Relaxed structures: Im-3m Na(111) on P63/mmc NbSe2(0001)

1 cell of Na(111) on 3 of NbSe2(0001), with [1-10] along [1-100]; the film is strained by +1.5% and +1.5% in the plane and −0.7% along its normal. The learned potential PET-MAD placed the film on the substrate, for up to three pairs of terminations. DFT then relaxed up to 6 Å on each side of the interface, with the rest of the substrate held and the rest of the film rigid, and the same atoms of each slab alone.

The interface (Na10Nb6Se12), relaxed in r2SCAN+rVV10:
28
Lattice="0 6.0043 0 -5.1999 -3.0021 0 0 0 34.56" pbc="T T F"
Se -1.742 -1 6.818
Se -3.475 2.002 6.818
Se -0.009 2.002 6.818
Nb -3.472 0.002 8.486
Nb -0.006 0.002 8.486
Nb -1.739 3.004 8.486
Se -1.739 -0.996 10.135
Se -3.472 2.007 10.135
Se -0.006 2.007 10.135
Se -3.467 -1.991 13.066
Se -1.733 1.012 13.07
Se -0.001 4.014 13.071
Nb -5.197 -2.992 14.701
Nb -3.466 0.01 14.7
Nb -1.734 3.014 14.7
Se -3.466 -1.99 16.38
Se -1.734 1.013 16.383
Se -0.001 4.014 16.388
Na -3.426 -0.008 18.441
Na -0.003 0.06 18.433
Na -1.771 2.986 18.443
Na -0.01 4.057 21.221
Na -3.476 -1.95 21.858
Na -1.739 1.057 23.231
Na -0.002 4.061 24.458
Na -3.465 -1.941 25.783
Na -1.725 1.07 26.745
Na -5.183 1.067 27.881

The strained slab of Im-3m Na(111) alone (Na10), relaxed in r2SCAN+rVV10:
10
Lattice="0 6.0043 0 -5.1999 -3.0021 0 0 0 24" pbc="T T F"
Na -0.001 4.067 6.795
Na -3.473 -1.937 8.021
Na -1.741 1.062 8.906
Na -0.006 4.062 10.255
Na -3.472 -1.945 11.533
Na -1.738 1.057 12.556
Na -0.002 4.061 13.782
Na -3.464 -1.94 15.107
Na -1.725 1.07 16.069
Na -5.183 1.067 17.205
